Relaxed crystal structures

Co5Al4Ge (P4/mmm), relaxed in r2SCAN:
{"group": "P4/mmm", "cell": {"a": 2.873, "c": 13.932}, "sites": [["Co", "1a", 0, 0, 0], ["Co", "2g", 0, 0, 0.2006], ["Co", "2g", 0, 0, 0.4039], ["Al", "2h", 0.5, 0.5, 0.0998], ["Al", "2h", 0.5, 0.5, 0.2975], ["Ge", "1d", 0.5, 0.5, 0.5]]}

Co5Al4Ge (P4/mmm), relaxed in PBEsol:
{"group": "P4/mmm", "cell": {"a": 2.833, "c": 14.152}, "sites": [["Co", "1a", 0, 0, 0], ["Co", "2g", 0, 0, 0.1997], ["Co", "2g", 0, 0, 0.4034], ["Al", "2h", 0.5, 0.5, 0.0997], ["Al", "2h", 0.5, 0.5, 0.2983], ["Ge", "1d", 0.5, 0.5, 0.5]]}

PrAlGe (I41md), relaxed in r2SCAN:
{"group": "I4_1md", "cell": {"a": 4.301, "c": 14.702}, "sites": [["Pr", "4a", 0, 0, 0], ["Al", "4a", 0, 0, 0.416], ["Ge", "4a", 0, 0, 0.5825]]}

KAl2Ge2 (I4/mmm), relaxed in r2SCAN:
{"group": "I4/mmm", "cell": {"a": 4.015, "c": 15.08}, "sites": [["K", "2a", 0, 0, 0], ["Al", "4d", 0, 0.5, 0.25], ["Ge", "4e", 0, 0, 0.3596]]}

Co5Al4Ge (R-3m), relaxed in r2SCAN:
{"group": "R-3m", "cell": {"a": 4.018, "c": 24.596}, "sites": [["Ge", "3a", 0, 0, 0], ["Co", "6c", 0, 0, 0.0987], ["Al", "6c", 0, 0, 0.1996], ["Co", "6c", 0, 0, 0.3012], ["Al", "6c", 0, 0, 0.402], ["Co", "3b", 0, 0, 0.5]]}
